Relaxed point defects in TaNaAgAuO4 (P2/c)

Each is one defect in a periodic cell, named by the atoms that it adds and removes. Nearby atoms may have rearranged, and its site needn't be the most stable one. Unless it was free, the lattice is the bulk crystal's, which may come from another functional.

Au in place of one O atom (Ag8Au9Na8O31Ta8, charge -2, atomic moments summing to 0.7 μB), loosely relaxed in r2SCAN:
64
Lattice="5.1543 -6.6667 5.2165 5.1543 6.6667 5.2165 -2.8366 0 10.4566" pbc="T T T"
O 0.151 0.64 3.231
Ag 2.196 1.725 3.858
Au 2.173 -2.285 3.973
O 4.142 -2.256 4.289
O 4.329 4.373 4.399
O 4.145 0.678 4.649
O -0.503 -0.625 5.856
O 6.068 2.199 6.252
Ta 4.818 -5.854 6.523
Na 4.882 -2.606 6.515
Ta 4.758 0.838 6.541
Ag 1.551 -0.869 6.584
Na 4.733 4.079 6.59
Au 1.482 2.213 6.662
O 3.524 -4.453 6.851
O 3.444 2.166 6.988
O 3.636 -0.757 7.306
Au 7.576 -2.412 7.768
O -1.236 0.68 8.52
O 5.3 0.66 8.507
O 5.365 4.424 8.862
Na 3.93 -4.212 9.145
Au 0.906 -2.278 9.138
Ag 7.378 0.052 9.115
Ag 0.827 0.803 9.12
Na 4.071 2.575 9.193
Ta 4.083 5.816 9.156
Ta 4.088 -0.731 9.276
O 2.896 -2.226 9.498
O 2.742 4.474 9.478
O 9.396 0.527 9.843
Au 6.099 -2.474 9.9
O 2.891 0.681 9.875
O -1.928 -0.714 11.158
O 4.446 -0.594 11.282
Au 0.107 2.173 11.503
O 4.725 2.279 11.474
O 4.672 -4.498 11.553
Au 6.707 2.282 11.75
Na 3.373 -2.555 11.801
Ag 0.079 -0.793 11.795
Na 3.406 4.142 11.765
Ta 3.362 -5.84 11.851
Ta 3.408 0.953 11.896
Ag 6.593 -0.732 11.964
O 2.067 2.276 11.99
O 2.034 -4.458 12.087
O 8.705 -0.685 12.456
O 2.051 -0.552 12.508
O 3.849 0.74 13.792
O 3.914 -2.145 14.043
O 4.088 4.408 14.066
Na 2.558 -4.152 14.336
Ag 5.972 1.04 14.31
Au 5.905 -2.242 14.365
Ta 2.547 -0.854 14.412
Na 2.637 2.558 14.441
Ta 2.671 5.685 14.438
O 7.971 0.63 15.093
O 3.099 -0.624 16.274
O 3.252 -4.57 16.434
Ag 5.42 -0.5 16.569
Au 5.209 2.282 17.012
O 7.412 -0.717 17.727

Au in place of one Na atom (Ag8Au9Na7O32Ta8, charge +2), loosely relaxed in r2SCAN:
64
Lattice="5.1543 -6.6667 5.2165 5.1543 6.6667 5.2165 -2.8366 0 10.4566" pbc="T T T"
O 0.199 0.682 3.201
Au 2.158 -2.262 3.69
Ag 2.245 0.799 3.924
O 4.252 4.453 4.342
O 4.306 0.551 4.619
O -0.539 -0.673 5.815
O 6.012 -4.18 6.143
Ta 4.813 -5.834 6.528
Au 4.801 -2.562 6.517
Ag 1.505 -1 6.529
Ta 4.818 0.802 6.524
Au 1.517 2.176 6.534
Na 4.817 4.057 6.526
O 3.593 -4.182 6.885
O 3.48 2.066 6.873
O 3.639 -0.957 7.122
O 5.299 0.548 8.431
O -1.235 0.664 8.466
O 5.337 4.475 8.724
Ag 0.833 0.836 9.119
Ag 7.356 0.808 9.123
Na 4.098 2.55 9.12
Ta 4.051 5.818 9.148
Na 4.132 -4.109 9.191
Au 0.806 -2.261 9.172
O 5.462 -2.219 9.177
Ta 4.109 -0.91 9.266
Au 7.431 -2.275 9.355
O 2.755 4.468 9.413
O 2.771 -2.226 9.5
O 2.884 0.666 9.823
O 9.398 0.679 9.851
O 4.595 -0.612 11.143
O -1.898 -0.475 11.09
O 4.714 -4.466 11.423
O 4.753 2.259 11.435
Na 3.376 -2.589 11.744
Ag 0.133 -0.707 11.693
Au 6.73 2.462 11.734
Ta 3.405 -5.792 11.757
Ag 6.616 -0.71 11.812
Ta 3.391 0.958 11.75
Au 0.039 2.463 11.751
Na 3.383 4.132 11.751
O 2.015 2.249 12.047
O 2.066 -4.486 12.059
O 2.154 -0.604 12.344
O 8.657 -0.471 12.398
O 3.881 0.66 13.678
O 3.975 -2.221 13.999
O 3.99 4.489 14.1
Ta 2.624 -0.912 14.215
Na 2.618 -4.114 14.302
Au 5.94 -2.271 14.325
O 1.288 -2.232 14.333
Ta 2.663 5.818 14.337
Ag 5.936 0.834 14.371
Na 2.665 2.55 14.376
O 8.001 0.669 15.041
O 3.12 -0.956 16.365
O 3.299 2.08 16.618
Ag 5.243 -0.998 16.985
Au 5.262 2.17 16.961
O 7.292 -0.67 17.673

Au in place of one Na atom (Ag8Au9Na7O32Ta8, charge +1, atomic moments summing to 1 μB), loosely relaxed in r2SCAN:
64
Lattice="5.1543 -6.6667 5.2165 5.1543 6.6667 5.2165 -2.8366 0 10.4566" pbc="T T T"
O 0.19 0.647 3.215
Au 2.156 -2.275 3.727
Ag 2.234 0.814 3.917
O 4.248 4.432 4.307
O 4.28 0.597 4.616
O -0.537 -0.669 5.825
O 6.063 -4.327 6.169
Ta 4.82 -5.854 6.527
Au 4.799 -2.564 6.516
Ag 1.509 -0.939 6.529
Ta 4.819 0.853 6.527
Au 1.518 2.225 6.532
Na 4.813 4.085 6.525
O 3.547 -4.331 6.848
O 3.483 2.143 6.866
O 3.597 -0.788 7.178
O 5.324 0.594 8.437
O -1.233 0.657 8.462
O 5.335 4.452 8.756
O 5.457 -2.208 9.148
Ag 0.826 0.836 9.125
Ag 7.371 0.817 9.126
Na 4.083 2.549 9.132
Ta 4.046 5.801 9.149
Na 4.126 -4.111 9.152
Au 0.813 -2.275 9.158
Ta 4.099 -0.894 9.214
Au 7.426 -2.285 9.324
O 2.744 4.456 9.443
O 2.778 -2.23 9.488
O 9.411 0.646 9.835
O 2.871 0.661 9.824
O -1.912 -0.559 11.076
O 4.603 -0.606 11.115
O 4.71 -4.455 11.418
O 4.732 2.26 11.433
Na 3.381 -2.561 11.746
Ag 0.128 -0.767 11.707
Au 0.066 2.376 11.748
Au 6.707 2.369 11.735
Ta 3.405 -5.786 11.756
Ag 6.622 -0.76 11.801
Ta 3.396 0.933 11.755
Na 3.383 4.124 11.751
O 2.039 2.248 12.05
O 2.07 -4.472 12.063
O 2.15 -0.6 12.374
O 8.671 -0.55 12.41
O 3.892 0.66 13.682
O 3.965 -2.22 14.017
O 3.999 4.472 14.069
Na 2.622 -4.112 14.336
Au 5.93 -2.277 14.344
Ta 2.629 -0.892 14.269
Ta 2.666 5.799 14.333
O 1.289 -2.219 14.36
Ag 5.943 0.841 14.367
Na 2.674 2.549 14.368
O 7.999 0.663 15.046
O 3.162 -0.79 16.31
O 3.296 2.158 16.625
Ag 5.241 -0.936 16.98
Au 5.262 2.224 16.959
O 7.291 -0.667 17.661

One Na vacancy (Ag16Au16Na15O64Ta16, charge -1), relaxed in r2SCAN:
127
Lattice="-3.736 6.6667 -10.4448 -3.736 -6.6667 -10.4448 -13.1452 0 0.0237" pbc="T T T"
O -9.061 -0.676 -18.887
O -15.649 -0.649 -18.877
O -13.86 0.644 -17.652
O -7.292 0.64 -17.653
O -13.796 -2.219 -17.279
O -7.218 -2.231 -17.282
Au -11.823 -2.276 -16.962
Ta -15.117 -0.878 -16.955
Ta -8.536 -0.883 -16.982
Ag -11.815 0.839 -16.967
Au -18.394 -2.287 -16.942
Ag -18.396 0.832 -16.946
O -16.421 -2.229 -16.623
O -9.854 -2.226 -16.64
O -16.346 0.646 -16.265
O -9.771 0.649 -16.286
O -14.575 -0.651 -15.035
O -8.003 -0.646 -15.043
O -14.497 2.216 -14.654
O -7.923 2.227 -14.694
Na -9.254 -2.547 -14.365
Ag -12.534 -0.832 -14.354
Ag -5.95 -0.827 -14.362
Ta -9.231 0.885 -14.369
Au -5.951 2.283 -14.364
Na -9.233 4.124 -14.374
Na -15.83 -2.543 -14.324
Ta -15.82 0.87 -14.321
Au -12.527 2.274 -14.343
Na -15.807 4.119 -14.331
O -17.126 2.228 -14.013
O -10.552 2.224 -14.038
O -10.496 -0.64 -13.672
O -17.055 -0.633 -13.649
O -15.284 0.639 -12.418
O -8.714 0.65 -12.441
O -15.223 -2.237 -12.051
O -8.673 -2.226 -12.074
O -15.212 4.444 -12.051
O -8.644 4.442 -12.071
Na -9.977 -4.119 -11.758
Au -6.698 -2.282 -11.79
Ta -9.974 -0.873 -11.754
Au -6.671 4.379 -11.755
Ag -13.25 -5.827 -11.719
Ag -6.671 -5.834 -11.74
Na -16.562 -4.085 -11.651
Au -13.255 -2.279 -11.738
Ta -16.548 -0.909 -11.69
Ag -13.259 0.824 -11.71
Ag -6.673 0.826 -11.746
Na -16.526 2.535 -11.711
Na -9.958 2.546 -11.748
Au -13.242 4.389 -11.733
Ta -16.538 5.783 -11.719
Ta -9.958 5.788 -11.746
O -4.739 -2.207 -11.523
O -11.284 -2.215 -11.417
O -11.269 4.442 -11.414
O -4.702 4.431 -11.434
O -4.621 -6.027 -11.069
O -4.638 0.64 -11.06
O -11.199 -6.023 -11.047
O -11.204 0.654 -11.049
O -15.966 -0.592 -9.821
O -9.425 -0.645 -9.827
O -16.005 5.993 -9.808
O -9.418 6.019 -9.819
O -9.365 -4.433 -9.47
O -9.346 2.222 -9.456
O -15.881 -4.503 -9.435
O -15.929 2.239 -9.425
Ag -7.365 -0.858 -9.165
Ta -10.658 -5.788 -9.124
Ta -4.084 -5.76 -9.135
Au -13.931 -4.407 -9.114
Au -7.395 -4.407 -9.14
Na -10.664 -2.539 -9.126
Ag -13.96 -0.862 -9.098
Ta -10.658 0.882 -9.124
Ta -4.086 0.856 -9.136
Au -13.958 2.28 -9.112
Au -7.366 2.28 -9.142
Na -10.662 4.119 -9.126
Na -4.089 4.114 -9.137
Ag -13.962 5.83 -9.12
Ag -7.363 5.828 -9.144
O -5.446 -4.512 -8.821
O -11.961 -4.439 -8.788
O -11.978 2.219 -8.8
O -5.395 2.236 -8.831
O -11.907 -0.645 -8.423
O -5.365 -0.591 -8.43
O -3.541 0.641 -7.217
O -10.12 0.654 -7.205
O -10.047 -2.21 -6.832
O -3.447 -2.201 -6.751
Na -4.768 -4.083 -6.601
Ta -4.791 -0.908 -6.566
Na -11.353 -4.12 -6.495
Au -14.633 -2.284 -6.463
Au -8.076 -2.277 -6.513
Ta -11.367 -0.873 -6.503
Ag -14.657 0.828 -6.496
Ag -8.071 0.822 -6.531
Na -11.37 2.546 -6.505
Na -4.802 2.536 -6.54
O -12.658 -2.231 -6.174
O -6.107 -2.24 -6.199
O -12.61 0.65 -5.813
O -6.039 0.639 -5.836
O -10.835 -0.64 -4.579
O -4.276 -0.633 -4.6
O -10.773 2.229 -4.217
O -4.198 2.234 -4.242
Ag -8.792 -0.831 -3.908
Ag -2.229 -0.828 -3.923
Ta -12.084 0.885 -3.879
Ta -5.496 0.871 -3.926
Au -8.798 2.274 -3.909
Au -2.229 2.284 -3.909
O -13.402 2.221 -3.561
O -6.828 2.213 -3.602
O -6.756 -0.651 -3.216
O -13.326 -0.648 -3.206
O -11.552 0.649 -1.968
O -4.978 0.646 -1.99
